Relaxed crystal structures

CaFe3O6 (C2/m), relaxed in r2SCAN+U:
{"group": "C2/m", "cell": {"a": 5.207, "b": 8.802, "c": 5.842, "beta": 108.12}, "sites": [["Ca", "2c", 0, 0, 0.5], ["Fe", "2b", 0, 0.5, 0], ["Fe", "4g", 0, 0.1641, 0], ["O", "4i", 0.2173, 0, 0.2008], ["O", "8j", 0.2218, 0.3456, 0.1806]]}

CaFeO2Cl (P21/m), relaxed in r2SCAN+U:
{"group": "P2_1/m", "cell": {"a": 5.27, "b": 5.834, "c": 9.721, "beta": 94.87}, "sites": [["Ca", "2e", 0.4958, 0.25, 0.2831], ["Ca", "2e", 0.9341, 0.75, 0.2939], ["Fe", "2a", 0, 0, 0], ["Fe", "2e", 0.4985, 0.25, 0.9724], ["O", "4f", 0.6879, 0.0024, 0.1231], ["O", "2e", 0.2076, 0.25, 0.0973], ["O", "2e", 0.1735, 0.75, 0.1094], ["Cl", "2e", 0.0056, 0.25, 0.3933], ["Cl", "2e", 0.4607, 0.75, 0.3973]]}
